Relaxed structures from a DFT study of P on Al's site at the 1/2⟨110⟩ edge dislocation in Al (Fm-3m)

They can include metastable forms and reference structures, such as a clean host or a free molecule. Learned potentials proposed many of the starting structures, and made any amorphous part.

The defect in the dipole's cell (Al743P), relaxed in PBEsol with the first 502 atoms held:
744
Lattice="44.2214 0 0 0.0733 27.8419 2.4589 0 0 9.8355" pbc="T T T"
Al 5.705 1.381 0.748
Al 17.616 1.38 0.744
Al 8.663 1.494 0.717
Al 11.652 1.538 0.703
Al 14.649 1.497 0.713
Al 35.269 0.74 0.849
Al 29.39 0.795 0.841
Al 38.201 0.826 0.834
Al 26.454 0.918 0.82
Al 41.128 0.952 0.814
Al 23.516 1.069 0.798
Al 44.054 1.094 0.795
Al 2.763 1.239 0.775
Al 20.571 1.227 0.774
Al 29.549 7.71 0.784
Al 26.724 7.805 0.781
Al 23.913 7.932 0.781
Al 2.254 8.104 0.787
Al 21.132 8.079 0.795
Al 18.395 8.247 0.841
Al 4.997 8.258 0.827
Al 32.329 0.727 0.852
Al 7.69 8.405 0.917
Al 15.707 8.394 0.939
Al 10.361 8.413 1.019
Al 13.035 8.398 1.031
Al 7.086 3.719 1.524
Al 16.238 3.718 1.517
Al 10.112 3.793 1.476
Al 13.195 3.79 1.47
Al 33.798 3.027 1.644
Al 27.994 3.139 1.628
Al 30.898 3.052 1.641
Al 36.697 3.073 1.636
Al 39.597 3.172 1.621
Al 25.085 3.265 1.61
Al 42.499 3.298 1.605
Al 1.188 3.435 1.587
Al 22.164 3.411 1.589
Al 4.118 3.578 1.564
Al 19.221 3.568 1.561
Al 25.406 10.202 1.598
Al 22.637 10.352 1.61
Al 3.505 10.539 1.625
Al 19.889 10.521 1.634
Al 22.864 17.443 1.628
Al 20.097 17.596 1.641
Al 6.101 17.719 1.649
Al 17.312 17.719 1.646
Al 8.904 17.8 1.65
Al 11.71 17.828 1.65
Al 14.514 17.8 1.649
Al 6.241 10.697 1.658
Al 17.155 10.689 1.668
Al 8.977 10.79 1.696
Al 11.7 10.8 1.716
Al 14.421 10.78 1.704
Al 11.655 6.036 2.095
Al 8.524 6.027 2.199
Al 14.783 6.018 2.173
Al 5.454 5.922 2.335
Al 17.883 5.912 2.322
Al 32.364 5.342 2.441
Al 29.497 5.393 2.436
Al 35.23 5.352 2.439
Al 38.097 5.42 2.431
Al 26.625 5.492 2.425
Al 40.967 5.527 2.42
Al 23.745 5.62 2.411
Al 43.842 5.652 2.407
Al 2.512 5.784 2.388
Al 20.845 5.761 2.386
Al 24.095 12.63 2.425
Al 21.346 12.799 2.448
Al 24.37 19.717 2.442
Al 1.468 26.739 2.443
Al 22.008 26.727 2.445
Al 4.394 26.88 2.424
Al 19.069 26.879 2.423
Al 7.321 27.003 2.404
Al 16.133 27.007 2.401
Al 4.802 12.976 2.467
Al 18.598 12.964 2.473
Al 7.563 13.094 2.491
Al 10.326 13.146 2.512
Al 13.083 13.143 2.515
Al 15.841 13.085 2.497
Al 21.592 19.866 2.459
Al 4.633 19.992 2.464
Al 18.784 19.995 2.46
Al 7.463 20.091 2.46
Al 10.297 20.148 2.455
Al 13.13 20.15 2.454
Al 15.961 20.096 2.456
Al 27.911 26.417 2.5
Al 24.955 26.569 2.469
Al 42.76 26.595 2.463
Al 22.045 1.147 3.245
Al 1.297 1.166 3.244
Al 4.233 1.311 3.221
Al 19.095 1.305 3.219
Al 7.181 1.444 3.191
Al 16.135 1.446 3.186
Al 10.153 1.526 3.166
Al 13.155 1.528 3.164
Al 28.135 7.753 3.241
Al 25.316 7.866 3.239
Al 0.865 8.034 3.237
Al 22.517 8.003 3.244
Al 33.799 0.723 3.311
Al 30.859 0.752 3.307
Al 36.736 0.776 3.302
Al 27.922 0.852 3.29
Al 39.665 0.886 3.283
Al 24.986 0.992 3.268
Al 42.591 1.023 3.263
Al 3.632 8.179 3.261
Al 19.757 8.16 3.271
Al 6.349 8.34 3.325
Al 17.047 8.333 3.343
Al 22.78 15.08 3.26
Al 20.027 15.244 3.281
Al 6.145 15.385 3.292
Al 17.263 15.379 3.293
Al 8.927 15.467 3.3
Al 11.709 15.494 3.305
Al 14.488 15.464 3.302
Al 26.151 21.96 3.344
Al 23.22 22.108 3.301
Al 3.112 22.243 3.283
Al 20.329 22.245 3.282
Al 5.983 22.359 3.272
Al 8.851 22.444 3.263
Al 14.583 22.448 3.261
Al 17.453 22.364 3.269
Al 11.717 22.477 3.258
Al 9.027 8.428 3.433
Al 11.697 8.394 3.499
Al 14.37 8.41 3.452
Al 11.652 3.796 3.923
Al 2.65 3.506 4.036
Al 20.697 3.488 4.035
Al 17.735 3.647 4
Al 5.596 3.651 4.005
Al 8.59 3.769 3.958
Al 14.726 3.768 3.95
Al 32.348 3.03 4.102
Al 35.247 3.042 4.1
Al 29.447 3.089 4.094
Al 38.147 3.118 4.088
Al 26.541 3.199 4.078
Al 41.047 3.233 4.072
Al 23.627 3.337 4.059
Al 43.952 3.366 4.055
Al 26.798 10.138 4.054
Al 24.019 10.274 4.062
Al 21.261 10.434 4.079
Al 2.13 10.458 4.072
Al 4.874 10.62 4.099
Al 18.521 10.609 4.109
Al 15.787 10.747 4.146
Al 7.609 10.757 4.136
Al 24.239 17.359 4.075
Al 21.483 17.522 4.095
Al 4.702 17.663 4.107
Al 18.706 17.662 4.103
Al 7.502 17.765 4.108
Al 10.307 17.821 4.109
Al 13.113 17.821 4.108
Al 15.914 17.766 4.107
Al 24.828 24.307 4.126
Al 1.567 24.467 4.101
Al 21.895 24.46 4.102
Al 4.472 24.598 4.084
Al 18.979 24.6 4.082
Al 7.372 24.71 4.068
Al 16.072 24.715 4.065
Al 10.271 24.779 4.057
Al 13.17 24.782 4.056
Al 10.341 10.801 4.169
Al 13.059 10.794 4.173
Al 27.795 24.149 4.164
Al 10.096 6.039 4.586
Al 13.213 6.032 4.57
Al 6.968 5.985 4.738
Al 16.353 5.978 4.715
Al 19.376 5.836 4.822
Al 3.973 5.853 4.828
Al 11.724 27.094 4.846
Al 33.797 5.339 4.899
Al 28.062 5.438 4.89
Al 30.931 5.361 4.898
Al 39.532 5.47 4.885
Al 25.187 5.554 4.878
Al 42.403 5.588 4.873
Al 1.063 5.718 4.858
Al 22.299 5.689 4.859
Al 25.473 12.552 4.875
Al 22.72 12.714 4.894
Al 3.424 12.899 4.914
Al 19.973 12.884 4.919
Al 6.181 13.042 4.938
Al 17.221 13.032 4.944
Al 22.986 19.793 4.912
Al 3.223 19.931 4.925
Al 20.191 19.933 4.919
Al 6.047 20.046 4.921
Al 17.374 20.05 4.917
Al 8.88 20.126 4.916
Al 14.546 20.129 4.914
Al 11.713 20.156 4.913
Al 26.432 26.49 4.943
Al 23.481 26.648 4.915
Al 44.226 26.667 4.911
Al 2.931 26.811 4.892
Al 20.538 26.804 4.893
Al 5.857 26.946 4.872
Al 17.601 26.947 4.871
Al 8.787 27.05 4.854
Al 14.664 27.054 4.852
Al 8.945 13.128 4.961
Al 14.462 13.121 4.967
Al 11.705 13.151 4.976
Al 29.393 26.355 4.975
Al 8.663 1.494 5.635
Al 11.652 1.538 5.621
Al 14.649 1.497 5.631
Al 26.454 0.919 5.738
Al 41.128 0.952 5.732
Al 23.516 1.069 5.716
Al 44.054 1.094 5.713
Al 2.763 1.239 5.692
Al 20.571 1.227 5.692
Al 5.705 1.381 5.666
Al 17.616 1.38 5.662
Al 29.549 7.71 5.702
Al 26.724 7.805 5.698
Al 23.913 7.932 5.698
Al 2.254 8.104 5.704
Al 21.132 8.079 5.712
Al 4.997 8.258 5.745
Al 24.154 14.994 5.707
Al 21.405 15.164 5.73
Al 4.758 15.325 5.746
Al 18.647 15.317 5.747
Al 21.772 22.178 5.749
Al 4.548 22.304 5.736
Al 18.89 22.308 5.734
Al 7.418 22.407 5.726
Al 16.018 22.412 5.723
Al 10.284 22.468 5.719
Al 13.15 22.47 5.718
Al 32.329 0.727 5.77
Al 35.269 0.74 5.767
Al 29.39 0.795 5.759
Al 38.201 0.826 5.752
Al 18.395 8.247 5.759
Al 7.69 8.405 5.835
Al 7.536 15.433 5.756
Al 15.876 15.428 5.757
Al 10.318 15.488 5.762
Al 13.099 15.486 5.763
Al 24.678 22.036 5.776
Al 10.361 8.413 5.937
Al 13.035 8.397 5.948
Al 15.707 8.394 5.856
Al 7.086 3.719 6.442
Al 16.238 3.718 6.435
Al 10.112 3.792 6.393
Al 13.195 3.789 6.388
Al 27.994 3.139 6.546
Al 39.597 3.172 6.539
Al 25.085 3.265 6.528
Al 42.499 3.298 6.522
Al 1.188 3.435 6.505
Al 22.164 3.411 6.507
Al 4.118 3.578 6.481
Al 19.221 3.568 6.479
Al 25.406 10.202 6.516
Al 22.637 10.352 6.528
Al 3.505 10.539 6.543
Al 22.864 17.443 6.545
Al 20.435 24.532 6.55
Al 5.922 24.658 6.534
Al 17.525 24.662 6.532
Al 8.822 24.752 6.52
Al 11.72 24.79 6.514
Al 14.621 24.756 6.518
Al 33.798 3.027 6.561
Al 30.898 3.052 6.558
Al 36.697 3.073 6.554
Al 19.889 10.521 6.552
Al 6.241 10.697 6.576
Al 17.155 10.689 6.586
Al 8.977 10.79 6.614
Al 11.7 10.8 6.634
Al 14.421 10.78 6.622
Al 20.097 17.596 6.559
Al 6.101 17.719 6.567
Al 17.312 17.719 6.564
Al 8.904 17.8 6.567
Al 11.71 17.828 6.567
Al 14.514 17.8 6.566
Al 26.307 24.227 6.601
Al 23.359 24.385 6.572
Al 3.02 24.534 6.551
Al 11.655 6.036 7.013
Al 8.525 6.027 7.116
Al 14.782 6.018 7.09
Al 17.883 5.912 7.24
Al 38.097 5.42 7.349
Al 26.625 5.492 7.343
Al 40.967 5.527 7.338
Al 23.745 5.62 7.328
Al 43.842 5.652 7.325
Al 2.512 5.784 7.306
Al 20.845 5.761 7.304
Al 5.454 5.922 7.253
Al 24.095 12.63 7.343
Al 4.394 26.88 7.342
Al 19.069 26.879 7.341
Al 7.321 27.003 7.321
Al 16.133 27.007 7.319
Al 10.255 27.081 7.307
Al 13.195 27.084 7.307
Al 32.364 5.342 7.358
Al 29.497 5.393 7.354
Al 35.23 5.352 7.356
Al 21.346 12.799 7.365
Al 4.802 12.976 7.385
Al 18.598 12.964 7.391
Al 7.563 13.094 7.408
Al 10.326 13.146 7.43
Al 13.083 13.143 7.433
Al 15.841 13.085 7.415
Al 24.37 19.717 7.36
Al 21.592 19.866 7.376
Al 4.633 19.992 7.382
Al 18.784 19.995 7.377
Al 7.463 20.091 7.377
Al 10.297 20.148 7.373
Al 13.13 20.15 7.372
Al 15.961 20.096 7.374
Al 27.911 26.417 7.418
Al 24.955 26.569 7.387
Al 42.76 26.595 7.38
Al 1.468 26.739 7.361
Al 22.008 26.727 7.363
Al 4.233 1.311 8.139
Al 19.095 1.305 8.136
Al 7.181 1.444 8.108
Al 16.135 1.446 8.104
Al 10.153 1.526 8.083
Al 13.154 1.528 8.081
Al 33.799 0.723 8.229
Al 30.859 0.752 8.224
Al 36.736 0.776 8.219
Al 27.922 0.852 8.207
Al 39.665 0.886 8.2
Al 24.986 0.992 8.185
Al 42.591 1.023 8.18
Al 22.045 1.147 8.163
Al 1.297 1.166 8.161
Al 28.135 7.753 8.158
Al 25.316 7.866 8.156
Al 0.865 8.034 8.155
Al 22.518 8.003 8.161
Al 3.632 8.179 8.178
Al 19.757 8.159 8.188
Al 6.349 8.34 8.242
Al 22.78 15.08 8.178
Al 20.027 15.244 8.198
Al 6.145 15.385 8.21
Al 17.263 15.379 8.211
Al 8.927 15.467 8.218
Al 11.709 15.494 8.223
Al 14.488 15.464 8.22
Al 23.22 22.108 8.219
Al 3.112 22.243 8.201
Al 20.329 22.245 8.2
Al 5.983 22.359 8.19
Al 8.851 22.444 8.18
Al 14.583 22.448 8.178
Al 17.453 22.364 8.187
Al 11.717 22.477 8.176
Al 17.047 8.334 8.26
Al 26.151 21.96 8.262
Al 9.026 8.428 8.35
Al 11.697 8.394 8.416
Al 14.37 8.41 8.369
Al 11.652 3.796 8.841
Al 17.735 3.647 8.917
Al 5.597 3.651 8.922
Al 8.59 3.769 8.875
Al 14.726 3.768 8.867
Al 32.348 3.03 9.02
Al 35.247 3.042 9.017
Al 29.447 3.089 9.011
Al 38.147 3.118 9.005
Al 26.541 3.199 8.996
Al 41.047 3.233 8.989
Al 23.627 3.337 8.976
Al 43.952 3.366 8.972
Al 2.649 3.506 8.953
Al 20.697 3.488 8.953
Al 26.798 10.138 8.971
Al 24.019 10.274 8.979
Al 21.261 10.434 8.996
Al 2.13 10.458 8.99
Al 4.874 10.62 9.017
Al 18.522 10.609 9.026
Al 24.239 17.359 8.993
Al 21.483 17.522 9.012
Al 4.702 17.663 9.024
Al 18.706 17.662 9.021
Al 7.502 17.765 9.025
Al 10.307 17.821 9.026
Al 13.113 17.821 9.025
Al 15.914 17.766 9.024
Al 24.828 24.307 9.044
Al 1.567 24.467 9.018
Al 21.895 24.46 9.019
Al 4.472 24.598 9.001
Al 18.979 24.6 8.999
Al 7.372 24.71 8.985
Al 16.072 24.715 8.983
Al 10.271 24.779 8.975
Al 13.17 24.782 8.974
Al 15.787 10.747 9.063
Al 7.609 10.757 9.053
Al 10.341 10.801 9.086
Al 13.059 10.794 9.09
Al 27.795 24.149 9.081
Al 10.095 6.039 9.503
Al 13.213 6.032 9.488
Al 16.352 5.978 9.631
Al 19.376 5.836 9.739
Al 3.973 5.853 9.745
Al 6.968 5.985 9.654
Al 33.797 5.339 9.816
Al 28.062 5.438 9.807
Al 30.931 5.361 9.815
Al 39.532 5.47 9.802
Al 25.187 5.554 9.795
Al 42.403 5.588 9.79
Al 1.063 5.718 9.775
Al 22.299 5.689 9.777
Al 25.473 12.552 9.792
Al 22.72 12.714 9.812
Al 3.424 12.899 9.832
Al 19.973 12.884 9.837
Al 22.986 19.793 9.829
Al 3.223 19.932 9.842
Al 20.191 19.933 9.836
Al 6.047 20.046 9.838
Al 17.374 20.05 9.834
Al 8.88 20.126 9.833
Al 14.546 20.129 9.831
Al 11.713 20.156 9.83
Al 23.481 26.648 9.833
Al 44.226 26.667 9.828
Al 2.931 26.811 9.81
Al 20.538 26.804 9.81
Al 5.857 26.946 9.79
Al 17.601 26.948 9.788
Al 8.787 27.05 9.771
Al 11.724 27.094 9.764
Al 14.664 27.054 9.77
Al 6.181 13.042 9.855
Al 17.221 13.032 9.861
Al 8.945 13.128 9.878
Al 14.462 13.122 9.884
Al 11.705 13.151 9.893
Al 29.393 26.355 9.893
Al 26.432 26.49 9.86
Al 24.154 14.994 10.624
Al 21.405 15.164 10.648
Al 7.418 22.407 10.643
Al 16.018 22.412 10.64
Al 10.284 22.468 10.636
Al 13.15 22.47 10.635
Al 4.758 15.325 10.664
Al 18.647 15.317 10.664
Al 7.536 15.433 10.673
Al 15.876 15.428 10.674
Al 10.318 15.488 10.68
Al 13.099 15.486 10.681
Al 24.677 22.036 10.693
Al 21.772 22.178 10.667
Al 4.548 22.304 10.654
Al 18.89 22.308 10.651
Al 17.525 24.662 11.449
Al 8.822 24.751 11.437
Al 11.72 24.79 11.431
Al 14.621 24.756 11.435
Al 26.307 24.227 11.519
Al 23.359 24.385 11.489
Al 3.02 24.534 11.468
Al 20.435 24.532 11.468
Al 5.922 24.658 11.452
Al 10.255 27.081 12.225
Al 13.195 27.084 12.224
Al 32.382 7.662 0.786
Al 35.213 7.67 0.783
Al 38.047 7.732 0.778
Al 40.875 7.838 0.774
Al 43.689 7.966 0.775
P 36.564 16.898 1.517
Al 31.102 17.032 1.53
Al 33.849 17.017 1.521
Al 30.995 10.011 1.59
Al 33.798 9.989 1.59
Al 36.603 10.017 1.591
Al 28.195 10.085 1.592
Al 39.404 10.109 1.593
Al 42.197 10.235 1.594
Al 0.751 10.38 1.605
Al 28.354 17.11 1.565
Al 39.231 17.125 1.588
Al 25.614 17.273 1.602
Al 41.982 17.295 1.619
Al 0.524 17.454 1.637
Al 3.304 17.599 1.646
Al 32.467 19.418 2.205
Al 35.147 19.392 2.218
Al 29.794 19.411 2.289
Al 37.79 19.388 2.317
Al 32.411 12.331 2.391
Al 35.189 12.33 2.394
Al 29.63 12.379 2.399
Al 37.965 12.393 2.401
Al 26.856 12.483 2.409
Al 40.741 12.509 2.41
Al 43.509 12.658 2.426
Al 2.046 12.819 2.444
Al 27.105 19.545 2.391
Al 40.493 19.573 2.42
Al 43.244 19.727 2.456
Al 1.816 19.866 2.465
Al 30.88 26.309 2.529
Al 33.878 26.28 2.538
Al 36.863 26.333 2.522
Al 39.818 26.45 2.49
Al 30.964 7.68 3.244
Al 33.798 7.661 3.244
Al 36.631 7.697 3.241
Al 39.462 7.783 3.236
Al 42.285 7.9 3.233
Al 31.049 14.692 3.184
Al 33.811 14.671 3.177
Al 36.559 14.694 3.199
Al 28.285 14.769 3.209
Al 39.313 14.788 3.222
Al 25.529 14.911 3.234
Al 42.072 14.937 3.244
Al 0.609 15.097 3.266
Al 3.371 15.255 3.281
Al 41.543 21.976 3.325
Al 0.23 22.113 3.298
Al 38.55 21.825 3.406
Al 29.192 21.825 3.461
Al 32.321 21.783 3.596
Al 35.43 21.782 3.564
Al 29.593 10.041 4.05
Al 32.396 9.992 4.048
Al 35.2 10 4.05
Al 32.452 17.026 3.975
Al 35.176 17.023 3.965
Al 29.72 17.059 4.006
Al 37.888 17.067 4.018
Al 26.981 17.186 4.043
Al 38.004 10.062 4.051
Al 40.803 10.168 4.05
Al 43.587 10.306 4.057
Al 40.623 17.214 4.06
Al 43.368 17.375 4.087
Al 1.914 17.528 4.101
Al 39.92 24.175 4.149
Al 42.869 24.326 4.119
Al 30.811 24.04 4.214
Al 33.883 24.022 4.237
Al 36.939 24.053 4.197
Al 31.126 19.407 4.698
Al 33.802 19.426 4.658
Al 36.472 19.392 4.707
Al 33.8 12.324 4.849
Al 28.45 19.463 4.804
Al 39.149 19.489 4.841
Al 36.663 5.38 4.894
Al 31.02 12.348 4.851
Al 28.242 12.424 4.862
Al 36.578 12.359 4.856
Al 39.355 12.444 4.864
Al 42.126 12.581 4.875
Al 0.667 12.738 4.893
Al 25.744 19.634 4.881
Al 41.871 19.656 4.902
Al 0.419 19.799 4.922
Al 41.288 26.519 4.934
Al 32.375 26.286 4.996
Al 35.376 26.295 4.991
Al 38.343 26.385 4.965
Al 32.425 14.673 5.636
Al 35.18 14.675 5.65
Al 32.382 7.664 5.704
Al 35.214 7.672 5.701
Al 38.047 7.734 5.696
Al 40.875 7.839 5.693
Al 43.689 7.966 5.692
Al 29.663 14.721 5.656
Al 37.938 14.731 5.677
Al 26.904 14.834 5.681
Al 40.696 14.858 5.691
Al 43.453 15.017 5.715
Al 1.99 15.178 5.733
Al 1.673 22.179 5.748
Al 27.65 21.884 5.849
Al 40.062 21.907 5.817
Al 43.002 22.047 5.768
Al 37.006 21.798 5.943
Al 30.761 21.792 6.005
Al 33.889 21.783 6.064
Al 31.086 17.032 6.449
Al 33.806 17.019 6.434
Al 30.994 10.011 6.508
Al 33.798 9.988 6.506
Al 36.602 10.021 6.507
Al 28.194 10.084 6.511
Al 39.405 10.109 6.508
Al 42.197 10.235 6.512
Al 0.75 10.38 6.522
Al 36.523 17.037 6.462
Al 28.349 17.111 6.485
Al 39.253 17.132 6.505
Al 25.612 17.272 6.52
Al 41.992 17.295 6.536
Al 0.528 17.453 6.555
Al 3.306 17.599 6.564
Al 29.295 24.083 6.647
Al 38.436 24.11 6.632
Al 41.4 24.252 6.592
Al 0.11 24.397 6.568
Al 32.345 24.023 6.693
Al 35.423 24.032 6.68
Al 32.464 19.417 7.126
Al 35.137 19.41 7.129
Al 29.79 19.412 7.208
Al 37.802 19.427 7.238
Al 32.408 12.328 7.308
Al 35.188 12.332 7.311
Al 29.629 12.378 7.316
Al 37.967 12.393 7.32
Al 26.857 12.482 7.328
Al 40.744 12.508 7.328
Al 43.51 12.656 7.342
Al 27.103 19.545 7.308
Al 40.497 19.572 7.337
Al 2.047 12.819 7.362
Al 43.247 19.728 7.374
Al 1.817 19.867 7.383
Al 30.88 26.308 7.448
Al 36.864 26.333 7.438
Al 39.816 26.448 7.407
Al 33.879 26.279 7.455
Al 31.042 14.687 8.102
Al 33.8 14.668 8.097
Al 36.558 14.695 8.126
Al 28.283 14.77 8.127
Al 39.316 14.792 8.145
Al 30.965 7.681 8.162
Al 33.797 7.659 8.162
Al 36.631 7.696 8.156
Al 39.462 7.781 8.153
Al 42.285 7.9 8.15
Al 25.529 14.911 8.153
Al 42.074 14.933 8.163
Al 0.61 15.098 8.183
Al 3.372 15.255 8.199
Al 41.541 21.976 8.245
Al 0.229 22.113 8.215
Al 38.551 21.84 8.332
Al 29.194 21.824 8.382
Al 32.333 21.781 8.511
Al 35.447 21.777 8.482
Al 32.45 17.015 8.901
Al 35.17 17.021 8.913
Al 29.72 17.059 8.925
Al 29.593 10.041 8.968
Al 32.396 9.991 8.966
Al 35.2 9.998 8.964
Al 38.004 10.058 8.965
Al 40.802 10.168 8.968
Al 43.587 10.306 8.975
Al 37.875 17.077 8.953
Al 26.981 17.186 8.962
Al 40.617 17.208 8.984
Al 43.365 17.376 9.006
Al 1.914 17.529 9.019
Al 42.869 24.325 9.038
Al 30.811 24.039 9.133
Al 36.938 24.056 9.115
Al 39.922 24.178 9.066
Al 33.89 24.018 9.153
Al 31.133 19.403 9.615
Al 33.812 19.408 9.58
Al 36.467 19.404 9.646
Al 28.453 19.463 9.72
Al 36.664 5.378 9.812
Al 31.019 12.349 9.771
Al 33.798 12.323 9.767
Al 28.242 12.425 9.78
Al 36.578 12.352 9.774
Al 39.358 12.443 9.782
Al 42.129 12.579 9.795
Al 0.669 12.738 9.811
Al 39.138 19.484 9.758
Al 25.745 19.634 9.799
Al 41.862 19.652 9.822
Al 0.417 19.799 9.839
Al 32.379 26.282 9.914
Al 35.376 26.296 9.908
Al 38.342 26.384 9.882
Al 41.289 26.52 9.852
Al 29.666 14.722 10.574
Al 32.426 14.675 10.556
Al 35.179 14.667 10.562
Al 37.932 14.729 10.589
Al 26.905 14.835 10.599
Al 40.692 14.859 10.611
Al 43.45 15.017 10.633
Al 1.989 15.179 10.651
Al 40.064 21.903 10.733
Al 43.002 22.046 10.685
Al 1.673 22.179 10.666
Al 27.65 21.884 10.766
Al 30.768 21.79 10.92
Al 37.011 21.803 10.867
Al 33.883 21.773 10.976
Al 38.439 24.111 11.549
Al 41.4 24.252 11.509
Al 0.109 24.397 11.486
Al 32.347 24.022 11.609
Al 35.418 24.032 11.599
Al 29.294 24.082 11.565
